Relaxed surfaces of Mn4FeGa3 (P-31m)

Miller indices refer to the conventional cell with roughly a = 7.2 Å, c = 5.0 Å. A slab's termination, or an adsorbate's site, needn't be the most stable one. Unless it was free, the lattice is the bulk crystal's, which may come from another functional.

A (0001) slab (6 Fe, 18 Ga and 24 Mn atoms, net moment 98.5 μB), relaxed in r2SCAN:
48
Lattice="7.2425 0 0 -3.6213 6.2722 0 0 0 29.2424" pbc="T T F"
Mn 3.621 2.091 7.216
Ga 1.365 2.551 8.308
Ga -2.094 3.814 8.308
Ga 0.729 6.179 8.308
Mn 1.749 0.054 8.538
Mn 6.321 1.488 8.538
Mn 2.794 4.731 8.538
Fe 0 4.181 9.523
Fe 3.621 2.091 9.626
Mn 0.845 1.47 10.881
Ga -1.453 2.534 10.87
Ga 2.154 3.747 10.87
Mn -2.771 4.806 10.881
Ga -0.701 6.264 10.87
Mn 1.926 6.269 10.881
Mn 3.621 2.091 12.131
Mn 0 4.181 12.136
Mn -0.841 1.466 13.38
Ga 1.453 2.518 13.418
Ga -2.167 3.755 13.418
Mn 2.772 4.811 13.38
Mn -1.931 6.267 13.38
Ga 0.715 6.271 13.418
Fe 3.621 2.091 14.622
Fe 0 4.181 14.62
Ga 2.907 0.001 15.825
Ga 5.788 2.517 15.825
Ga 2.169 3.755 15.825
Mn 5.552 0.005 15.862
Mn 0.849 1.461 15.862
Mn 4.462 4.806 15.862
Mn 3.621 2.091 17.106
Mn 0 4.181 17.112
Mn 1.696 0.003 18.361
Ga 4.322 0.009 18.372
Mn 6.392 1.467 18.361
Ga 1.468 2.525 18.372
Ga 5.074 3.739 18.372
Mn 2.776 4.802 18.361
Fe 0 4.181 19.617
Fe 3.621 2.091 19.72
Mn 0.828 1.542 20.705
Mn -2.7 4.785 20.705
Mn 1.872 6.218 20.705
Ga 2.892 0.093 20.935
Ga 5.716 2.458 20.935
Ga 2.256 3.721 20.935
Mn 0 4.181 22.027

A (0001) slab (6 Fe, 18 Ga and 24 Mn atoms, net moment 99.8 μB), relaxed in r2SCAN with the first 16 atoms held:
48
Lattice="7.2425 0 0 -3.6213 6.2722 0 0 0 27.9987" pbc="T T F"
Mn 3.621 2.091 12.127
Mn 0 4.181 12.127
Mn 1.688 0 13.371
Ga 4.331 0 13.416
Mn -0.844 1.461 13.371
Ga 1.456 2.521 13.416
Ga -2.166 3.751 13.416
Mn 2.777 4.811 13.371
Fe 3.621 2.091 14.621
Fe 0 4.181 14.621
Ga 2.911 0 15.826
Ga -1.456 2.521 15.826
Ga 2.166 3.751 15.826
Mn 5.555 0 15.871
Mn 0.844 1.461 15.871
Mn -2.777 4.811 15.871
Mn 3.621 2.091 7.065
Mn 0 4.181 7.065
Ga 4.382 0 8.294
Ga 1.43 2.477 8.294
Ga -2.191 3.795 8.294
Mn 1.782 0 8.512
Mn -0.891 1.543 8.512
Mn 2.73 4.729 8.512
Fe 3.621 2.091 9.592
Fe 0 4.181 9.592
Mn 5.533 0 10.85
Mn 0.855 1.481 10.85
Mn -2.766 4.791 10.85
Ga 2.919 0 10.868
Ga -1.459 2.528 10.868
Ga 2.162 3.744 10.868
Mn 3.621 2.091 17.119
Mn 0 4.181 17.119
Mn 1.676 0 18.322
Mn -0.838 1.451 18.322
Mn 2.783 4.821 18.322
Ga 4.306 0 18.375
Ga 1.468 2.543 18.375
Ga -2.153 3.729 18.375
Fe 3.621 2.091 19.744
Fe 0 4.181 19.744
Mn 5.519 0 20.641
Mn 0.862 1.493 20.641
Mn -2.759 4.78 20.641
Ga 2.94 0 20.818
Ga -1.47 2.546 20.818
Ga 2.151 3.726 20.818

A (10-11) slab (6 Fe, 18 Ga and 24 Mn atoms, net moment 102.4 μB), relaxed in r2SCAN:
48
Lattice="7.2425 0 0 3.6213 8.0134 0 0 0 25.8635" pbc="T T F"
Ga 1.76 0.549 7.36
Mn 10.24 6.989 7.519
Ga 8.141 5.412 7.647
Fe 7.544 7.703 7.901
Mn 5.538 5.945 8.19
Mn 7.59 2.967 8.26
Ga 5.685 1.271 8.423
Mn 2.751 4.565 9.155
Mn 3.373 1.708 9.434
Ga 5.156 3.697 9.416
Mn 0.603 0.372 9.544
Mn 9.01 7.196 10.036
Fe 7.276 4.955 10.074
Ga 6.44 7.338 10.148
Ga 1.384 2.816 10.566
Mn 4.441 6.002 10.955
Mn 6.306 1.955 11.074
Fe 3.663 3.21 11.517
Ga 9.344 5.247 11.603
Ga 4.255 0.792 11.967
Mn 1.647 0.819 12.088
Ga 5.858 4.248 12.197
Mn 7.188 6.366 12.35
Mn 10.01 7.669 12.756
Mn 8.096 3.449 13.108
Mn 3.676 4.751 13.513
Ga 5.005 6.869 13.666
Mn 5.596 2.285 13.776
Ga 2.987 2.312 13.896
Ga 8.762 5.871 14.261
Fe 7.201 7.907 14.346
Mn 0.937 1.149 14.79
Mn 6.423 5.116 14.908
Ga 5.858 0.289 15.298
Ga 4.424 3.78 15.716
Mn 1.854 3.921 15.827
Fe 3.587 6.163 15.79
Mn 6.639 2.733 16.32
Mn 3.87 1.396 16.43
Ga 5.708 7.421 16.447
Mn 8.113 6.553 16.709
Ga 1.558 1.834 17.44
Mn 6.895 0.138 17.604
Mn 5.326 5.173 17.673
Fe 3.32 3.415 17.962
Ga 2.723 5.706 18.217
Mn 7.866 4.129 18.344
Ga 5.482 2.556 18.504

A (10-10) slab (4 Fe, 12 Ga and 16 Mn atoms, net moment 68.1 μB), relaxed in r2SCAN with the first 12 atoms held:
32
Lattice="4.9875 0 0 0 7.2425 0 0 0 25.3629" pbc="T T F"
Mn 1.244 0.844 10.489
Mn 3.744 6.399 10.489
Mn 3.744 1.688 11.951
Ga 1.289 2.911 11.951
Ga 3.699 4.331 11.951
Mn 1.244 5.555 11.951
Mn 1.244 0.844 13.412
Mn 3.744 6.399 13.412
Mn 0 3.621 14.041
Fe 2.494 3.621 14.041
Ga 3.699 1.456 14.472
Ga 1.289 5.787 14.472
Mn 3.699 2.648 7.27
Mn 1.288 4.595 7.27
Mn 0 0 7.606
Fe 2.494 0 7.912
Ga 1.245 2.169 7.978
Ga 3.742 5.073 7.978
Ga 3.745 1.425 9.471
Ga 1.242 5.817 9.471
Mn 0 3.621 9.812
Fe 2.494 3.621 9.766
Ga 1.271 2.186 15.711
Ga 3.716 5.056 15.711
Mn 0 0 16.171
Fe 2.494 0 16.277
Mn 3.697 2.729 16.744
Mn 1.291 4.513 16.744
Mn 1.411 1.82 18.187
Mn 3.576 5.423 18.187
Ga 3.88 0.812 18.411
Ga 1.107 6.43 18.411

A (10-12) slab (10 Fe, 30 Ga and 40 Mn atoms, net moment 168.4 μB), relaxed in r2SCAN:
80
Lattice="7.2425 0 0 0 13.4995 0 0 0 25.4895" pbc="T T F"
Ga 5.788 1.967 7.193
Ga 5.198 8.752 7.262
Mn 0.158 3.846 7.621
Fe 3.502 10.53 7.728
Mn 0.79 0.917 7.792
Ga 0.852 6.282 7.831
Mn 2.935 7.732 7.833
Ga 2.883 12.967 7.861
Mn 5.479 13.121 8.21
Mn 5.517 6.4 8.313
Mn 3.577 1.851 8.412
Fe 0.07 8.465 8.538
Mn 0.909 11.662 8.728
Mn 2.759 4.922 8.787
Ga 5.117 3.928 8.939
Ga 5.807 10.642 8.859
Ga 1.471 2.806 9.524
Ga 2.124 9.53 9.511
Fe 0.021 4.898 9.938
Mn 6.394 1.809 9.953
Mn 4.44 8.567 10.036
Mn 3.651 11.568 9.985
Mn 1.865 7.189 10.426
Mn 1.73 0.454 10.472
Ga 4.333 0.476 10.508
Ga 6.507 7.218 10.558
Fe 3.649 2.891 10.753
Mn 7.179 9.647 10.798
Mn 4.44 5.816 10.983
Mn 6.398 12.572 10.959
Ga 2.136 4.856 11.35
Ga 1.465 11.619 11.397
Ga 5.818 3.703 11.702
Ga 5.05 10.493 11.865
Mn 0.86 2.734 12.208
Mn 2.746 9.484 12.235
Mn 7.209 5.68 12.403
Fe 3.612 12.478 12.36
Ga 2.949 1.39 12.706
Mn 5.587 1.382 12.712
Ga 0.672 8.124 12.783
Mn 5.276 8.132 12.778
Mn 3.655 3.834 13.087
Fe 0.009 10.535 13.13
Mn 0.875 0.029 13.255
Mn 2.761 6.779 13.282
Ga 5.813 12.52 13.624
Ga 5.046 5.811 13.787
Ga 1.486 4.658 14.14
Ga 2.157 11.395 14.093
Mn 6.424 3.698 14.507
Mn 4.466 10.441 14.531
Fe 7.215 6.623 14.737
Mn 3.685 13.366 14.692
Ga 4.356 2.296 14.932
Ga 6.531 9.038 14.982
Mn 1.891 9.06 15.017
Mn 1.756 2.324 15.064
Mn 6.423 0.947 15.454
Mn 4.47 7.705 15.536
Mn 7.212 11.445 15.505
Fe 3.6 4.616 15.551
Ga 2.15 6.708 15.966
Ga 1.498 13.483 15.978
Ga 5.746 5.585 16.551
Ga 5.057 12.371 16.631
Mn 0.862 4.592 16.702
Mn 2.712 11.351 16.761
Fe 3.551 1.049 16.951
Mn 0.045 7.663 17.078
Mn 5.347 3.113 17.177
Mn 5.385 9.892 17.28
Ga 0.738 10.046 17.628
Mn 0.686 1.782 17.656
Ga 2.77 3.232 17.659
Mn 2.831 8.596 17.697
Fe 0.119 12.483 17.761
Mn 3.464 5.667 17.868
Ga 5.665 0.762 18.227
Ga 5.076 7.547 18.296

A (2-1-12) slab (12 Fe, 36 Ga and 48 Mn atoms, net moment 200.3 μB), relaxed in r2SCAN:
96
Lattice="8.7937 0 0 0 12.5444 0 0 0 25.729" pbc="T T F"
Ga 0.492 0 7.15
Mn 4.727 1.476 7.355
Mn 4.727 11.069 7.355
Ga 8.533 3.747 7.494
Ga 8.533 8.798 7.494
Mn 5.974 4.184 7.623
Mn 5.974 8.36 7.623
Fe 1.499 2.172 7.717
Ga 3.467 3.712 7.731
Ga 3.467 8.833 7.731
Fe 1.499 10.372 7.717
Mn 8.254 6.272 7.933
Mn 3.596 6.272 8.001
Ga 2.824 0 8.191
Mn 7.516 1.44 8.355
Mn 7.516 11.105 8.355
Ga 6.002 6.272 9.095
Mn 1.583 4.742 9.196
Mn 1.583 7.802 9.196
Ga 5.548 2.536 9.628
Ga 5.548 10.008 9.628
Mn 5.319 0 9.732
Mn 2.975 2.077 9.753
Fe 7.383 4.266 9.761
Fe 7.383 8.279 9.761
Mn 2.975 10.467 9.753
Mn 0.677 0 9.926
Ga 0.456 2.536 10.003
Ga 0.456 10.009 10.003
Mn 4.383 4.773 10.345
Mn 4.383 7.771 10.345
Ga 8.771 6.272 10.449
Ga 3.127 0 11.233
Mn 7.397 1.454 11.327
Mn 7.397 11.091 11.327
Ga 2.501 3.747 11.669
Ga 2.501 8.798 11.669
Fe 4.397 2.106 11.823
Mn 2.342 6.272 11.756
Mn 6.5 6.272 11.827
Fe 4.397 10.439 11.823
Mn 8.783 4.183 11.859
Mn 8.783 8.362 11.859
Ga 6.285 3.754 12.003
Ga 6.285 8.79 12.003
Ga 5.634 0 12.423
Mn 1.403 1.462 12.396
Mn 1.403 11.082 12.396
Mn 4.408 4.81 13.333
Ga 0.177 6.272 13.306
Mn 4.408 7.734 13.333
Ga 8.32 2.518 13.726
Ga 8.32 10.027 13.726
Mn 8.105 0 13.902
Mn 5.822 2.09 13.87
Fe 1.414 4.167 13.906
Fe 1.414 8.378 13.906
Mn 5.822 10.455 13.87
Mn 3.47 0 13.973
Ga 3.31 2.525 14.06
Ga 3.31 10.019 14.06
Mn 7.208 4.818 14.402
Mn 7.208 7.726 14.402
Ga 2.684 6.272 14.496
Ga 5.834 0 15.28
Mn 1.428 1.499 15.384
Mn 1.428 11.046 15.384
Ga 5.355 3.737 15.726
Ga 5.355 8.808 15.726
Mn 5.134 6.272 15.803
Fe 7.221 2.006 15.968
Mn 2.836 4.195 15.976
Mn 0.492 6.272 15.997
Mn 2.836 8.35 15.976
Fe 7.221 10.538 15.968
Ga 0.264 3.736 16.101
Ga 0.264 8.808 16.101
Mn 4.228 1.53 16.533
Mn 4.228 11.014 16.533
Ga 8.603 0 16.634
Mn 7.089 4.832 17.374
Mn 7.089 7.712 17.374
Ga 2.987 6.272 17.538
Mn 2.215 0 17.728
Mn 6.351 0 17.796
Ga 2.344 2.56 17.998
Fe 4.312 4.1 18.012
Fe 4.312 8.444 18.012
Ga 2.344 9.984 17.998
Mn 8.631 2.088 18.106
Mn 8.631 10.456 18.106
Ga 6.072 2.525 18.235
Ga 6.072 10.019 18.235
Mn 1.084 4.797 18.374
Mn 1.084 7.748 18.374
Ga 5.319 6.272 18.579
